Relaxed structures: P6422 TaSi2(0001) on P212121 BaSiO3(001)

4 cells of TaSi2(0001) on 3 of BaSiO3(001), with [11-20] along [100]; the film is strained by +1.3% and −4.2% in the plane and +0.8% along its normal. The learned potential PET-MAD placed the film on the substrate, for up to three pairs of terminations. DFT then relaxed up to 6 Å on each side of the interface, with the rest of the substrate held and the rest of the film rigid, and the same atoms of each slab alone.

The interface (18 Ba, 54 O, 66 Si and 24 Ta atoms), relaxed in r2SCAN+rVV10:
162
Lattice="4.5694 0 0 0 16.7295 0 0 0 43.2" pbc="T T F"
O 3.473 2.272 6.666
O 3.473 7.848 6.666
O 3.473 13.425 6.666
Ba 1.258 3.793 6.957
Ba 1.258 9.37 6.957
Ba 1.258 14.946 6.957
O 3.467 5.154 7.453
O 3.467 10.731 7.453
O 3.467 16.308 7.453
Si 3.771 1.128 7.723
Si 3.771 6.704 7.723
Si 3.771 12.281 7.723
O 0.84 1.173 8.103
O 0.84 6.749 8.103
O 0.84 12.326 8.103
O 3.126 1.515 9.232
O 3.126 7.092 9.232
O 3.126 12.668 9.232
Si 1.502 1.656 9.551
Si 1.502 7.233 9.551
Si 1.502 12.809 9.551
O 1.205 3.227 9.74
O 1.205 8.803 9.74
O 1.205 14.38 9.74
Ba 3.545 4.535 10.406
Ba 3.545 10.111 10.406
Ba 3.545 15.688 10.406
O 1.159 0.664 10.756
O 1.159 6.241 10.756
O 1.159 11.817 10.756
O 3.412 3.43 12.79
O 3.412 9.006 12.79
O 3.412 14.583 12.79
Ba 1.054 1.756 13.113
Ba 1.054 7.333 13.113
Ba 1.054 12.909 13.113
O 3.398 0.447 13.701
O 3.398 6.024 13.701
O 3.398 11.601 13.701
Si 3.098 4.471 13.964
Si 3.098 10.048 13.964
Si 3.098 15.624 13.964
O 1.476 4.358 14.333
O 1.476 9.934 14.333
O 1.476 15.511 14.333
O 3.761 4.007 15.422
O 3.761 9.584 15.422
O 3.761 15.16 15.422
Si 0.814 3.893 15.791
Si 0.814 9.47 15.791
Si 0.814 15.046 15.791
O 1.114 2.341 16.054
O 1.114 7.917 16.054
O 1.114 13.494 16.054
Ba 3.339 1.032 16.642
Ba 3.339 6.609 16.642
Ba 3.339 12.185 16.642
O 1.127 4.935 16.965
O 1.127 10.512 16.965
O 1.127 16.088 16.965
O 3.536 7.653 19.025
O 3.449 2.042 19.098
O 3.596 13.368 19.096
Ba 1.222 3.725 19.217
Ba 1.228 9.31 19.231
Ba 1.303 14.914 19.35
O 3.42 10.699 19.454
O 3.415 5.009 19.661
Si 3.782 6.502 20.101
Si 3.794 12.114 20.082
O 3.558 16.287 20.163
Si 3.759 1.131 20.381
O 0.82 6.4 20.532
O 0.81 11.956 20.568
O 0.752 1.463 20.861
O 3.108 6.874 21.578
O 3.1 12.371 21.578
O 3.04 1.652 21.79
Si 1.49 7.066 21.91
O 1.196 8.629 21.9
Si 1.495 12.575 21.958
O 1.206 14.145 21.973
Si 1.489 1.595 22.354
Ba 3.566 4.335 22.666
Ba 3.557 9.812 22.661
Ba 3.557 15.322 22.759
O 1.222 2.996 23.097
O 1.13 6.085 23.14
O 1.237 0.279 23.241
O 1.168 11.625 23.22
Si 1.303 6.055 25.028
Si 1.163 0.339 25.138
Ta 1.216 11.633 25.347
Si 3.472 1.641 25.439
Si 1.214 8.722 25.432
Ta 1.204 3.19 25.472
Si 3.465 13.066 25.504
Si 1.208 14.447 25.541
Si 3.507 4.771 25.597
Ta 3.535 7.411 25.723
Si 3.497 10.212 25.655
Ta 3.474 15.763 25.825
Ta 0.053 1.101 27.731
Si 2.334 2.447 27.678
Si 0.084 3.963 27.705
Si 2.31 10.84 27.741
Si 0.085 12.322 27.709
Ta 2.336 5.305 27.782
Si 0.066 6.622 27.826
Si 2.324 8.135 27.779
Ta 0.062 9.475 27.795
Ta 2.364 13.661 27.797
Si 0.096 14.979 27.837
Si 2.324 16.538 27.869
Si 3.454 0.474 29.976
Si 1.24 1.785 29.958
Ta 3.475 3.216 29.956
Si 1.15 4.639 29.973
Si 3.527 5.96 29.975
Ta 1.2 7.4 30.014
Si 3.436 8.834 29.977
Si 1.252 10.141 29.989
Ta 3.494 11.573 29.973
Si 1.157 13.004 29.981
Si 3.536 14.311 29.994
Ta 1.208 15.752 30.032
Si 1.246 0.458 32.173
Si 3.442 1.782 32.177
Ta 1.203 3.212 32.151
Si 3.531 4.64 32.173
Si 1.158 5.964 32.177
Ta 3.487 7.395 32.151
Si 1.246 8.822 32.173
Si 3.442 10.146 32.177
Ta 1.203 11.577 32.151
Si 3.531 13.005 32.173
Si 1.158 14.329 32.177
Ta 3.487 15.759 32.151
Ta 0.062 1.121 34.354
Si 2.344 2.447 34.351
Si 0.064 3.977 34.352
Ta 2.347 5.303 34.354
Si 0.059 6.63 34.351
Si 2.349 8.159 34.352
Ta 0.062 9.486 34.354
Si 2.344 10.812 34.351
Si 0.064 12.341 34.352
Ta 2.347 13.668 34.354
Si 0.059 14.994 34.351
Si 2.349 16.524 34.352
Ta 3.493 3.209 36.482
Ta 1.208 7.392 36.482
Ta 3.493 11.574 36.482
Ta 1.208 15.756 36.482
Si 3.467 0.431 36.583
Si 1.227 1.795 36.579
Si 1.183 4.613 36.583
Si 3.512 5.977 36.579
Si 3.467 8.795 36.583
Si 1.227 10.16 36.579
Si 1.183 12.978 36.583
Si 3.512 14.342 36.579

The strained slab of P6422 TaSi2(0001) alone (48 Si and 24 Ta atoms), relaxed in r2SCAN+rVV10:
72
Lattice="4.5694 0 0 0 16.7295 0 0 0 25.6" pbc="T T F"
Si 1.181 0.508 7.172
Si 3.537 1.719 7.172
Si 3.465 4.691 7.171
Si 1.253 5.9 7.171
Si 1.18 8.873 7.172
Si 3.538 10.084 7.172
Si 3.465 13.056 7.171
Si 1.253 14.265 7.171
Ta 1.216 3.204 7.393
Ta 3.502 7.387 7.393
Ta 1.217 11.569 7.393
Ta 3.502 15.752 7.393
Ta 0.073 1.111 9.501
Si 2.365 2.438 9.494
Si 0.067 3.967 9.495
Ta 2.358 5.293 9.5
Si 0.08 6.62 9.494
Si 2.352 8.149 9.494
Ta 0.073 9.476 9.501
Si 2.365 10.802 9.494
Si 0.067 12.332 9.495
Ta 2.358 13.658 9.5
Si 0.08 14.985 9.494
Si 2.352 16.514 9.494
Si 3.456 0.451 11.7
Si 1.26 1.772 11.7
Ta 3.5 3.202 11.723
Si 1.171 4.633 11.699
Si 3.545 5.955 11.7
Ta 1.216 7.385 11.723
Si 3.456 8.815 11.699
Si 1.26 10.137 11.7
Ta 3.5 11.567 11.723
Si 1.171 12.998 11.699
Si 3.545 14.319 11.7
Ta 1.216 15.749 11.723
Si 1.259 0.448 13.896
Si 3.455 1.773 13.9
Ta 1.216 3.203 13.873
Si 3.544 4.631 13.896
Si 1.171 5.955 13.9
Ta 3.5 7.385 13.873
Si 1.259 8.813 13.896
Si 3.455 10.137 13.9
Ta 1.216 11.568 13.873
Si 3.544 12.995 13.896
Si 1.171 14.32 13.9
Ta 3.5 15.75 13.873
Ta 0.075 1.112 16.076
Si 2.357 2.438 16.073
Si 0.077 3.967 16.074
Ta 2.36 5.294 16.076
Si 0.072 6.62 16.073
Si 2.362 8.15 16.074
Ta 0.075 9.476 16.076
Si 2.357 10.803 16.073
Si 0.077 12.332 16.074
Ta 2.36 13.659 16.076
Si 0.072 14.985 16.073
Si 2.362 16.515 16.074
Ta 3.505 3.2 18.205
Ta 1.221 7.383 18.205
Ta 3.505 11.565 18.205
Ta 1.221 15.747 18.205
Si 3.48 0.421 18.306
Si 1.24 1.786 18.302
Si 1.196 4.604 18.306
Si 3.525 5.968 18.302
Si 3.48 8.786 18.306
Si 1.24 10.15 18.302
Si 1.196 12.968 18.306
Si 3.525 14.333 18.302
